Relaxed structures: Pm-3m NiAl(110) on Pm-3m LaMg(110)

2 cells of NiAl(110) on 1 of LaMg(110), with [1-10] along [001]; the film is strained by −1.9% and −1.9% in the plane and +1.2% along its normal. The learned potential PET-MAD placed the film on the substrate, for up to three pairs of terminations. DFT then relaxed up to 6 Å on each side of the interface, with the rest of the substrate held and the rest of the film rigid, and the same atoms of each slab alone.

The interface (12 Al, 5 La, 5 Mg and 12 Ni atoms), relaxed in r2SCAN+rVV10:
34
Lattice="3.9634 0 0 0 5.6052 0 0 0 38.4" pbc="T T F"
Mg 1.98 2.794 7.267
La 3.962 5.597 7.26
Mg 1.985 0.003 9.944
La 3.962 2.804 9.976
La 0 0 12.758
Mg 1.982 2.803 12.758
La 0.001 2.802 15.509
Mg 1.983 5.604 15.53
La 0.003 0.043 18.371
Mg 1.983 2.846 18.419
Ni 0.009 2.847 20.744
Al 1.991 1.422 20.906
Al 1.991 4.271 20.907
Ni 0.009 0.044 21.065
Al 0.009 1.48 22.942
Al 0.009 4.214 22.943
Ni 1.991 0.044 23.013
Ni 1.991 2.847 22.98
Ni 0.009 0.044 24.997
Al 1.991 1.451 25.02
Ni 0.01 2.847 25.01
Al 1.991 4.244 25.02
Ni 1.992 0.044 27.068
Al 0.01 1.446 27.06
Ni 1.992 2.847 27.068
Al 0.01 4.249 27.06
Ni 0.01 0.044 29.06
Al 1.992 1.446 29.109
Ni 0.01 2.847 29.06
Al 1.992 4.249 29.109
Ni 1.991 0.045 31.053
Ni 1.991 2.847 31.053
Al 0.009 1.447 31.218
Al 0.009 4.25 31.218

The strained slab of Pm-3m NiAl(110) alone (12 Al and 12 Ni atoms), relaxed in r2SCAN+rVV10:
24
Lattice="3.9634 0 0 0 5.6052 0 0 0 24" pbc="T T F"
Al 1.994 1.448 6.762
Al 1.994 4.251 6.762
Ni 0.012 0.047 6.997
Ni 0.012 2.85 6.997
Ni 1.994 0.047 8.93
Al 0.012 1.448 8.92
Ni 1.994 2.85 8.93
Al 0.012 4.251 8.92
Ni 0.012 0.047 10.948
Ni 0.012 2.85 10.948
Al 1.994 1.448 10.967
Al 1.994 4.251 10.967
Ni 1.994 0.047 13.021
Al 0.013 1.448 13.013
Ni 1.994 2.849 13.021
Al 0.013 4.251 13.013
Ni 0.013 0.047 15.013
Ni 0.013 2.849 15.013
Al 1.994 1.449 15.062
Al 1.994 4.251 15.062
Ni 1.993 0.047 17.006
Ni 1.993 2.85 17.006
Al 0.012 1.45 17.171
Al 0.012 4.252 17.171
